Relaxed structures: Cmc21 ZrGeTe4(010) on Immm Na2PtO2(001)

2 cells of ZrGeTe4(010) on 6 of Na2PtO2(001), with [100] along [210]; the film is strained by −0.1% and −3.5% in the plane and +1.8% along its normal. The learned potential PET-MAD placed the film on the substrate, for up to three pairs of terminations. DFT then relaxed up to 6 Å on each side of the interface, with the rest of the substrate held and the rest of the film rigid, and the same atoms of each slab alone.

The interface (12 Ge, 48 Na, 48 O, 24 Pt, 48 Te and 12 Zr atoms), relaxed in r2SCAN+rVV10:
192
Lattice="6.2719 4.5388 0 -6.2719 9.0776 0 0 0 57.6" pbc="T T F"
Na -0.001 0.01 7.115
Na -3.137 4.548 7.115
Na -0.001 4.548 7.115
Na 3.135 4.548 7.115
Na -3.137 9.087 7.115
Na -0.001 9.087 7.115
O 0.005 2.278 7.286
O 3.141 2.278 7.286
O -3.131 6.817 7.286
O 0.005 6.817 7.286
O 3.141 6.817 7.286
O 0.005 11.356 7.286
Pt -1.564 2.269 8.586
Pt 1.572 2.269 8.586
Pt -4.7 6.808 8.586
Pt -1.564 6.808 8.586
Pt 1.572 6.808 8.586
Pt -1.564 11.346 8.586
O 0.005 2.271 9.918
O -3.131 6.81 9.918
O 0.005 6.81 9.918
O 3.141 6.81 9.918
O -3.131 11.349 9.918
O 0.005 11.349 9.918
Na -0.003 4.54 10.303
Na 3.133 4.54 10.303
Na 6.269 4.54 10.303
Na -3.139 9.079 10.303
Na -0.003 9.079 10.303
Na 3.133 9.079 10.303
Na -1.562 2.269 11.651
Na 1.574 2.269 11.651
Na -4.698 6.808 11.651
Na -1.562 6.808 11.651
Na 1.574 6.808 11.651
Na -1.562 11.346 11.651
O -1.568 4.539 12.006
O 1.568 4.539 12.006
O 4.704 4.539 12.006
O -4.704 9.078 12.006
O -1.568 9.078 12.006
O 1.568 9.078 12.006
Pt 0 0 13.33
Pt -3.136 4.539 13.33
Pt 0 4.539 13.33
Pt 3.136 4.539 13.33
Pt -3.136 9.078 13.33
Pt 0 9.078 13.33
O -1.568 4.539 14.655
O 1.568 4.539 14.655
O 4.704 4.539 14.655
O -4.704 9.078 14.655
O -1.568 9.078 14.655
O 1.568 9.078 14.655
Na -1.568 2.269 14.976
Na 1.568 2.269 14.976
Na -4.704 6.808 14.976
Na -1.568 6.808 14.976
Na 1.568 6.808 14.976
Na -1.568 11.347 14.976
Na 0 0 16.36
Na -3.136 4.539 16.36
Na 0 4.539 16.36
Na 3.136 4.539 16.36
Na -3.136 9.078 16.36
Na 0 9.078 16.36
O 0 2.269 16.681
O 3.136 2.269 16.681
O -3.136 6.808 16.681
O 0 6.808 16.681
O 3.136 6.808 16.681
O 0 11.347 16.681
Pt -1.568 2.269 18.006
Pt 1.568 2.269 18.006
Pt -4.704 6.808 18.006
Pt -1.568 6.808 18.006
Pt 1.568 6.808 18.006
Pt -1.568 11.347 18.006
O 0 2.269 19.32
O -3.135 6.812 19.325
O -0.004 6.815 19.322
O 3.137 6.812 19.319
O -3.135 11.342 19.322
O 0 11.344 19.324
Na -0.021 4.543 19.649
Na 3.138 4.534 19.644
Na -6.258 9.073 19.657
Na -3.13 9.077 19.675
Na -0.013 9.082 19.678
Na 3.122 9.087 19.666
Na -1.567 2.289 21.006
Na 1.567 2.252 21.035
Na 1.568 6.79 20.987
Na -1.573 6.833 21.08
Na 1.565 11.331 21.059
Na -1.571 11.368 21.062
O 1.548 4.512 21.345
O -1.594 4.568 21.381
O 4.714 4.565 21.353
O 1.557 9.041 21.398
O -4.694 9.052 21.387
O -1.573 9.109 21.405
Pt 3.131 4.546 22.661
Pt 6.269 4.538 22.693
Pt -3.15 4.591 22.722
Pt -0.009 4.567 22.683
Pt -3.141 9.097 22.726
Pt -0.01 9.116 22.729
O 1.573 4.523 23.942
O 4.688 4.563 23.959
O -1.565 4.72 23.994
Na 1.49 6.843 24.014
O -4.72 9.041 24.006
O 1.56 9.132 24.02
O -1.576 9.182 24.027
Na 4.659 6.865 24.106
Na 1.544 2.22 24.292
Na 1.554 11.35 24.417
Na -1.61 11.422 24.477
Na -1.56 6.968 24.552
Te -0.19 3.74 26.49
Te 2.88 6.111 26.598
Te 4.377 4.002 27.737
Te 1.258 1.748 27.798
Te -3.297 4.831 28.058
Te -0.178 7.082 28.072
Zr -1.528 2.293 28.671
Zr 1.6 4.57 28.677
Te -5.178 7.548 29.788
Te -2.04 9.821 29.791
Ge -1.956 6.253 29.898
Ge 1.196 8.54 29.872
Ge -0.361 0.57 30.597
Ge 2.778 2.848 30.597
Te -0.487 4.157 30.72
Te 2.646 6.44 30.72
Zr -3.117 7.993 31.867
Zr 0.019 10.261 31.859
Te 1.425 1.398 32.382
Te 4.561 3.667 32.382
Te -3.49 5.168 32.736
Te -0.354 7.437 32.736
Te -4.86 7.131 34.078
Te -1.724 9.401 34.078
Te -1.719 2.601 34.693
Te 1.417 4.87 34.693
Te -0.361 0.623 36.031
Te 2.775 2.893 36.031
Te -1.709 5.944 36.389
Te 1.427 8.213 36.389
Zr 0.019 3.465 36.911
Zr 3.155 5.734 36.911
Te -3.599 8.678 38.064
Te -0.463 10.948 38.064
Ge -3.496 5.113 38.182
Ge -0.36 7.382 38.182
Ge 1.202 1.701 38.867
Ge 4.338 3.97 38.867
Te -2.026 3.009 38.986
Te 1.11 5.278 38.986
Zr -4.685 6.864 40.137
Zr -1.549 9.134 40.137
Te -0.143 0.263 40.66
Te 2.993 2.533 40.66
Te -1.922 6.302 41.014
Te 1.214 8.572 41.014
Te -3.292 8.266 42.356
Te -0.156 10.536 42.356
Te -0.151 3.735 42.971
Te 2.985 6.005 42.971
Te 1.207 1.758 44.308
Te 4.342 4.027 44.308
Te -3.277 4.809 44.666
Te -0.141 7.079 44.666
Zr -1.549 2.33 45.189
Zr 1.587 4.599 45.189
Te -5.179 7.569 46.321
Te -2.043 9.838 46.321
Ge -1.939 6.271 46.439
Ge 1.197 8.541 46.439
Ge -0.382 0.587 47.139
Ge 2.753 2.856 47.139
Te -0.477 4.17 47.249
Te 2.659 6.439 47.249
Zr -3.109 7.988 48.383
Zr 0.027 10.257 48.383
Te 1.396 1.419 48.926
Te 4.532 3.688 48.926
Te -3.474 5.165 49.292
Te -0.338 7.435 49.292
Te -4.884 7.159 50.548
Te -1.748 9.428 50.548

The strained slab of Cmc21 ZrGeTe4(010) alone (12 Ge, 48 Te and 12 Zr atoms), relaxed in r2SCAN+rVV10:
72
Lattice="6.2719 4.5388 0 -6.2719 9.0776 0 0 0 38.4" pbc="T T F"
Te -0.204 3.766 7.147
Te 2.932 6.035 7.147
Te 1.21 1.796 8.408
Te 4.346 4.065 8.408
Te -3.317 4.836 8.771
Te -0.181 7.105 8.77
Zr -1.562 2.336 9.334
Zr 1.573 4.606 9.334
Te -5.198 7.57 10.463
Te -2.062 9.839 10.463
Ge -1.96 6.274 10.568
Ge 1.175 8.543 10.568
Ge -0.382 0.599 11.264
Ge 2.753 2.868 11.264
Te -0.499 4.178 11.397
Te 2.637 6.447 11.397
Zr -3.137 8.011 12.528
Zr -0.001 10.28 12.528
Te 1.404 1.419 13.051
Te 4.54 3.688 13.051
Te -3.51 5.189 13.405
Te -0.374 7.458 13.405
Te -4.88 7.152 14.747
Te -1.744 9.422 14.747
Te -1.739 2.622 15.362
Te 1.397 4.891 15.362
Te -0.382 0.644 16.7
Te 2.754 2.913 16.7
Te -1.729 5.965 17.058
Te 1.407 8.234 17.058
Zr -0.001 3.485 17.58
Zr 3.135 5.755 17.58
Te -3.62 8.699 18.733
Te -0.484 10.968 18.733
Ge -3.516 5.133 18.851
Ge -0.38 7.403 18.851
Ge 1.182 1.721 19.536
Ge 4.318 3.991 19.536
Te -2.047 3.03 19.656
Te 1.089 5.299 19.656
Zr -4.705 6.885 20.806
Zr -1.569 9.155 20.806
Te -0.164 0.284 21.329
Te 2.972 2.553 21.329
Te -1.942 6.323 21.683
Te 1.194 8.593 21.683
Te -3.312 8.287 23.025
Te -0.176 10.556 23.025
Te -0.171 3.756 23.64
Te 2.964 6.026 23.64
Te 1.186 1.779 24.977
Te 4.322 4.048 24.977
Te -3.297 4.83 25.335
Te -0.161 7.1 25.335
Zr -1.569 2.351 25.858
Zr 1.567 4.62 25.858
Te -5.199 7.59 26.99
Te -2.063 9.859 26.99
Ge -1.959 6.292 27.108
Ge 1.177 8.562 27.108
Ge -0.403 0.608 27.808
Ge 2.733 2.877 27.808
Te -0.497 4.191 27.918
Te 2.638 6.46 27.918
Zr -3.129 8.009 29.052
Zr 0.007 10.278 29.052
Te 1.376 1.44 29.595
Te 4.512 3.709 29.595
Te -3.494 5.186 29.961
Te -0.358 7.456 29.961
Te -4.904 7.179 31.216
Te -1.768 9.449 31.216
